Relaxed crystal structures

ScAgGe (P-62m), relaxed in r2SCAN:
{"group": "P-62m", "cell": {"a": 6.886, "c": 4.027}, "sites": [["Sc", "3f", 0.4163, 0, 0], ["Ag", "3g", 0.746, 0, 0.5], ["Ge", "1a", 0, 0, 0], ["Ge", "2d", "1/3", "2/3", 0.5]]}

ScAlGe (Cmcm), relaxed in r2SCAN:
{"group": "Cmcm", "cell": {"a": 3.916, "b": 9.935, "c": 5.513}, "sites": [["Sc", "4c", 0, 0.3126, 0.25], ["Al", "4a", 0, 0, 0], ["Ge", "4c", 0, 0.6154, 0.25]]}

ScAgGe (P63/mmc), no spin, relaxed in r2SCAN:
{"group": "P6_3/mmc", "cell": {"a": 4.769, "c": 5.615}, "sites": [["Sc", "2c", "1/3", "2/3", 0.25], ["Ag", "2a", 0, 0, 0], ["Ge", "2d", "1/3", "2/3", 0.75]]}

ScCoGe (Pnma), no spin, relaxed in r2SCAN:
{"group": "Pnma", "cell": {"a": 6.477, "b": 4.043, "c": 6.942}, "sites": [["Sc", "4c", 0.006, 0.25, 0.2015], ["Co", "4c", 0.3497, 0.25, 0.9409], ["Ge", "4c", 0.2136, 0.25, 0.6093]]}

ScIrGe (Pnma), relaxed in r2SCAN:
{"group": "Pnma", "cell": {"a": 6.491, "b": 4.131, "c": 7.453}, "sites": [["Sc", "4c", 0.0143, 0.25, 0.1895], ["Ir", "4c", 0.1621, 0.25, 0.5576], ["Ge", "4c", 0.283, 0.25, 0.8785]]}
